Relaxed structures: Pnma Ni2Si(001) on F-43m CuI(100)

6 cells of Ni2Si(001) on 6 of CuI(100), with [1-10] along [001]; the film is strained by +2.8% and −4.1% in the plane and +1.0% along its normal. The learned potential PET-MAD placed the film on the substrate, for up to three pairs of terminations. DFT then relaxed up to 6 Å on each side of the interface, with the rest of the substrate held and the rest of the film rigid, and the same atoms of each slab alone.

The interface (42 Cu, 42 I, 96 Ni and 48 Si atoms), relaxed in r2SCAN+rVV10:
228
Lattice="4.2321 4.2321 0 -12.6964 12.6964 0 0 0 48" pbc="T T F"
I -0.122 2.044 7.086
I -4.354 6.276 7.086
I 0.114 6.283 7.098
I -8.586 10.508 7.086
I -4.118 10.516 7.098
I -8.351 14.748 7.098
Cu 2.108 2.864 7.897
Cu -2.124 7.096 7.897
Cu -6.356 11.328 7.897
Cu 0.019 4.154 8.581
Cu -4.213 8.387 8.581
Cu -0.026 8.394 8.587
Cu -8.445 12.619 8.581
Cu -4.258 12.626 8.587
Cu -8.49 16.858 8.587
I -2.119 4.219 10.187
I 2.112 4.225 10.243
I -6.351 8.451 10.187
I -2.12 8.457 10.243
I -10.583 12.684 10.187
I -6.352 12.689 10.243
Cu -2.116 2.116 11.711
Cu 2.116 2.116 11.711
Cu -6.348 6.348 11.711
Cu -2.116 6.348 11.711
Cu -10.58 10.58 11.711
Cu -6.348 10.58 11.711
I 0 2.116 13.207
I -4.232 6.348 13.207
I 0 6.348 13.207
I -8.464 10.58 13.207
I -4.232 10.58 13.207
I -8.464 14.812 13.207
Cu 0 0 14.703
Cu -4.232 4.232 14.703
Cu 0 4.232 14.703
Cu -8.464 8.464 14.703
Cu -4.232 8.464 14.703
Cu -8.464 12.696 14.703
I -2.116 4.232 16.2
I 2.116 4.232 16.2
I -6.348 8.464 16.2
I -2.116 8.464 16.2
I -10.58 12.696 16.2
I -6.348 12.696 16.2
Cu -2.116 2.116 17.696
Cu 2.116 2.116 17.696
Cu -6.348 6.348 17.696
Cu -2.116 6.348 17.696
Cu -10.58 10.58 17.696
Cu -6.348 10.58 17.696
I 0 2.116 19.192
I -4.232 6.348 19.192
I 0 6.348 19.192
I -8.464 10.58 19.192
I -4.232 10.58 19.192
I -8.464 14.812 19.192
Cu 0 0 20.688
Cu -4.232 4.232 20.688
Cu 0 4.232 20.688
Cu -8.464 8.464 20.688
Cu -4.232 8.464 20.688
Cu -8.464 12.696 20.688
I -6.324 8.402 22.097
I -6.351 12.748 22.062
I -2.088 8.444 22.199
I -10.608 12.813 22.153
I 2.074 4.202 22.264
I -2.122 4.281 22.267
Cu -6.345 10.585 23.433
Cu -10.602 10.662 23.525
Cu -6.278 6.332 23.674
Cu 1.941 6.383 23.718
Cu -2.162 6.408 23.836
Cu 2.057 2.157 24.002
I -8.436 10.449 24.857
I -4.275 10.788 24.901
I -8.374 14.495 25.073
I -0.168 1.609 25.211
I -0.047 6.458 25.337
I -4.274 6.642 25.312
Cu 1.659 2.728 26.643
Cu -4.753 8.985 26.687
Cu -7.994 12.083 26.875
Si -6.368 10.59 27.836
Si 0.081 4.213 27.851
Si -3.574 4.894 27.933
Si -2.834 9.935 27.89
Si -9.942 11.275 27.922
Si -9.208 16.181 27.92
Ni -0.359 1.609 28.012
Ni 0.306 6.704 28.015
Ni -3.247 7.398 28.136
Ni -9.574 13.733 28.132
Ni -6.702 8.129 28.178
Ni -6.061 13.085 28.151
Ni -1.868 3.823 28.886
Ni 1.582 2.982 29.045
Ni -1.264 8.743 28.985
Ni -8.284 10.104 29.002
Ni -7.598 15.089 29.028
Ni -4.766 9.473 29.06
Si 1.996 5.852 29.294
Si -1.532 6.48 29.303
Si -4.382 12.078 29.289
Si -7.903 12.818 29.34
Si -11.424 13.43 29.332
Si -5.066 7.205 29.391
Ni 0.051 4.93 30.012
Ni 3.483 4.245 30.064
Ni -3.512 5.651 30.066
Ni -2.8 10.58 30.094
Ni -6.351 11.259 30.078
Ni -9.851 11.951 30.121
Ni -0.349 2.46 30.597
Ni 0.385 7.4 30.56
Ni -5.996 13.742 30.648
Ni -9.49 14.438 30.643
Ni -3.165 8.114 30.654
Ni -6.678 8.806 30.667
Si -1.882 4.074 31.231
Si 1.622 3.358 31.304
Si -1.179 8.994 31.287
Si -4.714 9.723 31.329
Si -8.247 10.402 31.297
Si -7.541 15.367 31.318
Ni 1.912 5.656 31.633
Ni -1.592 6.356 31.632
Ni -4.432 12.007 31.635
Ni -11.487 13.42 31.646
Ni -5.127 7.043 31.679
Ni -7.952 12.68 31.656
Ni 3.496 3.622 32.54
Ni -0.038 4.326 32.524
Ni -3.536 4.998 32.526
Ni -2.838 9.952 32.551
Ni -6.38 10.669 32.551
Ni -9.898 11.358 32.559
Si -0.456 1.659 32.884
Si 0.262 6.594 32.883
Si -3.26 7.266 32.904
Si -6.801 7.981 32.904
Si -6.09 12.924 32.902
Si -9.618 13.623 32.898
Ni 1.525 2.539 33.558
Ni -2.002 3.244 33.558
Ni -1.296 8.182 33.558
Ni -4.823 8.887 33.558
Ni -8.35 9.593 33.558
Ni -7.644 14.53 33.558
Ni 1.877 5.008 34.163
Ni -1.65 5.714 34.163
Ni -5.177 6.419 34.163
Ni -4.471 11.357 34.163
Ni -7.998 12.062 34.163
Ni -11.525 12.767 34.163
Si -0.098 4.116 34.826
Si -3.625 4.821 34.826
Si -2.919 9.759 34.826
Si -6.446 10.464 34.826
Si -9.973 11.169 34.826
Si -9.268 16.107 34.826
Ni -0.372 1.842 35.19
Ni 0.333 6.78 35.19
Ni -3.194 7.485 35.19
Ni -6.72 8.19 35.19
Ni -6.015 13.128 35.19
Ni -9.542 13.833 35.19
Ni 1.562 3.136 36.055
Ni -1.965 3.841 36.055
Ni -1.259 8.779 36.055
Ni -4.786 9.484 36.055
Ni -8.313 10.189 36.055
Ni -7.608 15.127 36.055
Si 1.982 5.793 36.412
Si -1.545 6.498 36.412
Si -5.071 7.204 36.412
Si -4.366 12.141 36.412
Si -7.893 12.847 36.412
Si -11.419 13.552 36.412
Ni 3.536 4.184 37.09
Ni 0.009 4.89 37.09
Ni -3.518 5.595 37.09
Ni -2.813 10.533 37.09
Ni -6.339 11.238 37.09
Ni -9.866 11.943 37.09
Ni -0.338 2.425 37.67
Ni 0.368 7.362 37.67
Ni -3.159 8.068 37.67
Ni -6.686 8.773 37.67
Ni -5.981 13.711 37.67
Ni -9.507 14.416 37.67
Si 1.628 3.328 38.342
Si -1.899 4.033 38.342
Si -1.193 8.971 38.342
Si -4.72 9.676 38.342
Si -8.247 10.382 38.342
Si -7.542 15.319 38.342
Ni 1.922 5.59 38.659
Ni -1.604 6.296 38.659
Ni -5.131 7.001 38.659
Ni -4.426 11.938 38.659
Ni -7.953 12.644 38.659
Ni -11.479 13.349 38.659
Ni 3.492 3.55 39.589
Ni -0.034 4.255 39.589
Ni -3.561 4.961 39.589
Ni -2.856 9.898 39.589
Ni -6.383 10.604 39.589
Ni -9.909 11.309 39.589
Si -0.444 1.549 40.138
Si 0.261 6.487 40.138
Si -3.266 7.192 40.138
Si -6.792 7.897 40.138
Si -6.087 12.835 40.138
Si -9.614 13.54 40.138
Ni 1.531 2.489 40.465
Ni -1.996 3.194 40.465
Ni -1.291 8.132 40.465
Ni -4.818 8.837 40.465
Ni -8.344 9.543 40.465
Ni -7.639 14.48 40.465
Ni 1.859 4.913 40.942
Ni -1.668 5.619 40.942
Ni -5.195 6.324 40.942
Ni -4.489 11.261 40.942
Ni -8.016 11.967 40.942
Ni -11.543 12.672 40.942

The strained slab of Pnma Ni2Si(001) alone (96 Ni and 48 Si atoms), relaxed in r2SCAN+rVV10:
144
Lattice="4.2321 4.2321 0 -12.6964 12.6964 0 0 0 26.88" pbc="T T F"
Si 3.522 3.598 6.866
Si -0.005 4.303 6.866
Si -3.531 5.008 6.866
Si -2.826 9.946 6.866
Si -6.353 10.65 6.866
Si -9.88 11.356 6.866
Ni -0.383 1.829 7.187
Ni 0.322 6.766 7.188
Ni -3.204 7.472 7.188
Ni -6.731 8.177 7.188
Ni -6.026 13.114 7.188
Ni -9.553 13.819 7.188
Ni 1.604 3.11 7.988
Ni -1.923 3.814 7.988
Ni -1.218 8.753 7.988
Ni -4.745 9.457 7.988
Ni -8.272 10.162 7.988
Ni -7.566 15.1 7.988
Si 1.981 5.768 8.323
Si -1.546 6.475 8.325
Si -5.073 7.179 8.324
Si -4.367 12.117 8.324
Si -7.894 12.822 8.325
Si -11.421 13.528 8.325
Ni 3.545 4.221 9.09
Ni 0.017 4.927 9.089
Ni -3.508 5.632 9.089
Ni -2.804 10.569 9.09
Ni -6.33 11.275 9.089
Ni -9.857 11.98 9.089
Ni -0.333 2.471 9.657
Ni 0.371 7.409 9.658
Ni -3.155 8.114 9.658
Ni -6.682 8.819 9.657
Ni -5.977 13.757 9.658
Ni -9.503 14.462 9.658
Si 1.636 3.373 10.296
Si -1.891 4.077 10.296
Si -1.185 9.016 10.296
Si -4.712 9.721 10.296
Si -8.239 10.426 10.296
Si -7.533 15.363 10.296
Ni 1.924 5.652 10.651
Ni -1.603 6.356 10.652
Ni -5.13 7.062 10.652
Ni -4.424 11.999 10.652
Ni -7.951 12.705 10.652
Ni -11.478 13.41 10.652
Ni 3.504 3.608 11.555
Ni -0.023 4.313 11.555
Ni -3.55 5.019 11.555
Ni -2.844 9.956 11.555
Ni -6.371 10.662 11.555
Ni -9.898 11.367 11.555
Si -0.445 1.635 11.909
Si 0.26 6.573 11.909
Si -3.266 7.278 11.909
Si -6.793 7.983 11.909
Si -6.088 12.921 11.909
Si -9.615 13.626 11.909
Ni 1.528 2.537 12.57
Ni -1.998 3.242 12.57
Ni -1.293 8.18 12.57
Ni -4.82 8.885 12.57
Ni -8.346 9.59 12.57
Ni -7.641 14.528 12.57
Ni 1.88 5.006 13.175
Ni -1.647 5.711 13.175
Ni -5.173 6.417 13.175
Ni -4.468 11.354 13.175
Ni -7.995 12.059 13.175
Ni -11.522 12.765 13.175
Si -0.095 4.114 13.837
Si -3.621 4.819 13.837
Si -2.916 9.756 13.837
Si -6.443 10.462 13.837
Si -9.97 11.167 13.837
Si -9.264 16.105 13.837
Ni -0.369 1.84 14.201
Ni 0.336 6.777 14.201
Ni -3.19 7.483 14.201
Ni -6.717 8.188 14.201
Ni -6.012 13.125 14.201
Ni -9.538 13.831 14.201
Ni 1.565 3.133 15.066
Ni -1.962 3.839 15.066
Ni -1.256 8.776 15.066
Ni -4.783 9.482 15.066
Ni -8.31 10.187 15.066
Ni -7.604 15.124 15.066
Si 1.986 5.791 15.424
Si -1.541 6.496 15.424
Si -5.068 7.201 15.424
Si -4.363 12.139 15.424
Si -7.889 12.844 15.424
Si -11.416 13.55 15.424
Ni 3.539 4.182 16.101
Ni 0.012 4.887 16.101
Ni -3.515 5.593 16.101
Ni -2.809 10.53 16.101
Ni -6.336 11.236 16.101
Ni -9.863 11.941 16.101
Ni -0.334 2.422 16.681
Ni 0.371 7.36 16.681
Ni -3.156 8.065 16.681
Ni -6.683 8.771 16.681
Ni -5.977 13.708 16.681
Ni -9.504 14.414 16.681
Si 1.631 3.325 17.354
Si -1.895 4.031 17.354
Si -1.19 8.968 17.354
Si -4.717 9.674 17.354
Si -8.244 10.379 17.354
Si -7.538 15.317 17.354
Ni 1.926 5.588 17.671
Ni -1.601 6.293 17.671
Ni -5.128 6.999 17.671
Ni -4.423 11.936 17.671
Ni -7.949 12.642 17.671
Ni -11.476 13.347 17.671
Ni 3.496 3.548 18.6
Ni -0.031 4.253 18.6
Ni -3.558 4.958 18.6
Ni -2.852 9.896 18.6
Ni -6.379 10.601 18.6
Ni -9.906 11.306 18.6
Si -0.441 1.547 19.149
Si 0.265 6.484 19.149
Si -3.262 7.19 19.149
Si -6.789 7.895 19.149
Si -6.084 12.832 19.149
Si -9.61 13.538 19.149
Ni 1.534 2.486 19.477
Ni -1.993 3.192 19.477
Ni -1.287 8.129 19.477
Ni -4.814 8.835 19.477
Ni -8.341 9.54 19.477
Ni -7.636 14.478 19.477
Ni 1.862 4.911 19.954
Ni -1.665 5.616 19.954
Ni -5.191 6.322 19.954
Ni -4.486 11.259 19.954
Ni -8.013 11.964 19.954
Ni -11.54 12.67 19.954
